Relaxed structures from a DFT study of perovskite BaTiO3 with 2 Ta for Ti and 1 Ba vacancy in 8 formula units; lowest arrangement found, stress-free

They can include metastable forms, forms that only their symmetry keeps from distorting, and reference structures, such as a clean host or a free molecule. Many lattices were held, and may come from another functional. Learned potentials proposed many of the starting structures, and made any amorphous part.

A crystal, started in the perovskite structure (Ba7Ta2Ti6O24), loosely relaxed in PBEsol with the lattice free:
{"group": "Cm", "cell": {"a": 11.3, "b": 11.308, "c": 7.993, "beta": 90.3}, "sites": [["Ba", "2a", 0.0039, 0.5, 0.997], ["Ba", "2a", 0.0045, 0.5, 0.496], ["Ba", "2a", 0.0046, 0, 0.4974], ["Ba", "4b", 0.2544, 0.2501, 0.4967], ["Ba", "4b", 0.2548, 0.2496, 0.996], ["O", "2a", 0.2467, 0.5, 0.0024], ["O", "2a", 0.2497, 0, 0.4992], ["O", "2a", 0.2507, 0.5, 0.5027], ["O", "2a", 0.2533, 0, 0.0001], ["O", "4b", 0.0002, 0.2553, 0.0045], ["O", "4b", 0.1216, 0.3712, 0.2514], ["O", "4b", 0.1259, 0.1296, 0.7458], ["O", "4b", 0.1265, 0.3759, 0.7526], ["O", "4b", 0.1268, 0.1269, 0.255], ["O", "4b", 0.3715, 0.375, 0.256], ["O", "4b", 0.3715, 0.1214, 0.7513], ["O", "4b", 0.374, 0.3727, 0.7484], ["O", "4b", 0.374, 0.1249, 0.2506], ["O", "4b", 0.4997, 0.2498, 0.5091], ["Ta", "2a", 0.2476, 0, 0.2415], ["Ta", "2a", 0.2578, 0.5, 0.7517], ["Ti", "2a", 0.2614, 0, 0.7469], ["Ti", "2a", 0.2688, 0.5, 0.2424], ["Ti", "4b", 0.008, 0.252, 0.2328], ["Ti", "4b", 0.0104, 0.241, 0.7418]]}

A crystal, started in the perovskite structure (Ba7Ta2Ti6O24), relaxed in PBEsol with the lattice free:
{"group": "Cm", "cell": {"a": 11.289, "b": 11.252, "c": 8.023, "beta": 90.15}, "sites": [["Ba", "2a", 0.4972, 0, 0.4956], ["Ba", "2a", 0.4976, 0.5, 0.011], ["Ba", "2a", 0.4987, 0, 0.0096], ["Ba", "4b", 0.2473, 0.25, 0.4965], ["Ba", "4b", 0.2481, 0.2503, 0.0077], ["O", "2a", 0.246, 0.5, 0.4958], ["O", "2a", 0.2511, 0.5, 0.9872], ["O", "2a", 0.2513, 0, 0.9881], ["O", "2a", 0.2551, 0, 0.494], ["O", "4b", 0.0012, 0.2536, 0.4978], ["O", "4b", 0.0014, 0.2495, 0.9956], ["O", "4b", 0.1251, 0.3753, 0.7466], ["O", "4b", 0.1284, 0.1269, 0.7512], ["O", "4b", 0.1301, 0.1261, 0.243], ["O", "4b", 0.1305, 0.3766, 0.2477], ["O", "4b", 0.3724, 0.373, 0.7506], ["O", "4b", 0.3759, 0.1251, 0.7463], ["O", "4b", 0.3772, 0.3718, 0.2431], ["O", "4b", 0.3802, 0.1282, 0.2479], ["Ta", "4b", 0.4978, 0.2558, 0.7471], ["Ti", "2a", 0.2355, 0, 0.2685], ["Ti", "2a", 0.2446, 0.5, 0.2691], ["Ti", "2a", 0.2469, 0, 0.7594], ["Ti", "2a", 0.2472, 0.5, 0.7584], ["Ti", "4b", 0.4906, 0.2548, 0.2567]]}

A crystal, started in the perovskite structure (Ba7Ta2Ti6O24), relaxed in r2SCAN+rVV10 with the lattice free:
{"group": "Cm", "cell": {"a": 11.319, "b": 11.281, "c": 8.05, "beta": 90.16}, "sites": [["Ba", "2a", 0.4973, 0, 0.4957], ["Ba", "2a", 0.4977, 0.5, 0.0099], ["Ba", "2a", 0.4987, 0, 0.0091], ["Ba", "4b", 0.2474, 0.25, 0.4968], ["Ba", "4b", 0.2482, 0.2503, 0.0074], ["O", "2a", 0.2465, 0.5, 0.4957], ["O", "2a", 0.251, 0, 0.9868], ["O", "2a", 0.2512, 0.5, 0.9857], ["O", "2a", 0.2544, 0, 0.4939], ["O", "4b", 0.001, 0.2531, 0.4981], ["O", "4b", 0.0013, 0.2492, 0.9945], ["O", "4b", 0.1251, 0.3751, 0.7464], ["O", "4b", 0.1279, 0.1267, 0.7509], ["O", "4b", 0.13, 0.1258, 0.2436], ["O", "4b", 0.131, 0.3769, 0.2482], ["O", "4b", 0.3728, 0.373, 0.7503], ["O", "4b", 0.3759, 0.1255, 0.7461], ["O", "4b", 0.3776, 0.3719, 0.2437], ["O", "4b", 0.3804, 0.1288, 0.2483], ["Ta", "4b", 0.4978, 0.256, 0.7472], ["Ti", "2a", 0.2347, 0, 0.2695], ["Ti", "2a", 0.2447, 0.5, 0.27], ["Ti", "2a", 0.2464, 0, 0.7591], ["Ti", "2a", 0.2473, 0.5, 0.7581], ["Ti", "4b", 0.4904, 0.2554, 0.2579]]}

A crystal, started in the perovskite structure (Ba7Ta2Ti6O24), relaxed in LDA with the lattice free:
{"group": "Cm", "cell": {"a": 11.188, "b": 11.154, "c": 7.942, "beta": 90.08}, "sites": [["Ba", "2a", 0.4979, 0, 0.4947], ["Ba", "2a", 0.4981, 0.5, 0.0109], ["Ba", "2a", 0.4989, 0, 0.0092], ["Ba", "4b", 0.2479, 0.25, 0.4955], ["Ba", "4b", 0.2484, 0.2502, 0.0075], ["O", "2a", 0.2456, 0.5, 0.4966], ["O", "2a", 0.2506, 0.5, 0.9894], ["O", "2a", 0.2511, 0, 0.9903], ["O", "2a", 0.2553, 0, 0.4953], ["O", "4b", 0.001, 0.2538, 0.4975], ["O", "4b", 0.001, 0.2495, 0.9971], ["O", "4b", 0.1246, 0.3753, 0.7471], ["O", "4b", 0.1285, 0.1267, 0.7517], ["O", "4b", 0.1291, 0.376, 0.2479], ["O", "4b", 0.1294, 0.1265, 0.2432], ["O", "4b", 0.3715, 0.3732, 0.7513], ["O", "4b", 0.3754, 0.1248, 0.747], ["O", "4b", 0.3761, 0.3721, 0.2431], ["O", "4b", 0.3789, 0.1276, 0.2481], ["Ta", "4b", 0.4986, 0.2557, 0.7464], ["Ti", "2a", 0.2373, 0, 0.2669], ["Ti", "2a", 0.2465, 0.5, 0.2671], ["Ti", "2a", 0.2481, 0, 0.7583], ["Ti", "2a", 0.2484, 0.5, 0.7574], ["Ti", "4b", 0.4923, 0.2545, 0.2549]]}
